Relaxed crystal structures

K2P3 (Fddd), relaxed in r2SCAN+rVV10:
{"group": "Fddd", "origin": 2, "cell": {"a": 8.242, "b": 14.648, "c": 18.572}, "sites": [["K", "16g", 0.125, 0.125, 0.2509], ["K", "16g", 0.125, 0.125, 0.489], ["P", "16f", 0.125, 0.4783, 0.125], ["P", "32h", 0.1022, 0.3014, 0.8769]]}

KFe2P2 (I4/mmm), relaxed in r2SCAN+rVV10:
{"group": "I4/mmm", "cell": {"a": 3.815, "c": 13.117}, "sites": [["K", "2a", 0, 0, 0], ["Fe", "4d", 0, 0.5, 0.25], ["P", "4e", 0, 0, 0.3437]]}

KFe2P2 (I4/mmm), no spin, relaxed in r2SCAN+rVV10:
{"group": "I4/mmm", "cell": {"a": 3.749, "c": 12.458}, "sites": [["K", "2a", 0, 0, 0], ["Fe", "4d", 0, 0.5, 0.25], ["P", "4e", 0, 0, 0.3368]]}

KNi2P2 (P4/mmm), relaxed in r2SCAN+rVV10:
{"group": "P4/mmm", "cell": {"a": 3.743, "c": 6.334}, "sites": [["K", "1a", 0, 0, 0], ["Ni", "2e", 0, 0.5, 0.5], ["P", "2h", 0.5, 0.5, 0.3048]]}

K2Ni4P3 (Amm2), relaxed in r2SCAN+rVV10:
{"group": "Amm2", "cell": {"a": 5.308, "b": 5.355, "c": 12.206}, "sites": [["K", "2a", 0, 0, 0.2481], ["K", "2b", 0.5, 0, 0.75], ["Ni", "8f", 0.2532, 0.255, 0.001], ["P", "2b", 0.5, 0, 0.0866], ["P", "2a", 0, 0, 0.5901], ["P", "2b", 0.5, 0, 0.411]]}

KNi2P2 (C2/m), relaxed in r2SCAN+rVV10:
{"group": "C2/m", "cell": {"a": 5.041, "b": 6.164, "c": 6.294, "beta": 108.98}, "sites": [["K", "2d", 0, 0.5, 0.5], ["Ni", "4g", 0, 0.2968, 0], ["P", "4i", 0.8725, 0, 0.1419]]}

KNi2P2 (Cmcm), relaxed in r2SCAN+rVV10:
{"group": "Cmcm", "cell": {"a": 6.172, "b": 5.049, "c": 11.875}, "sites": [["K", "4c", 0, 0.7027, 0.25], ["Ni", "8e", 0.2973, 0, 0], ["P", "8f", 0, 0.1843, 0.0703]]}
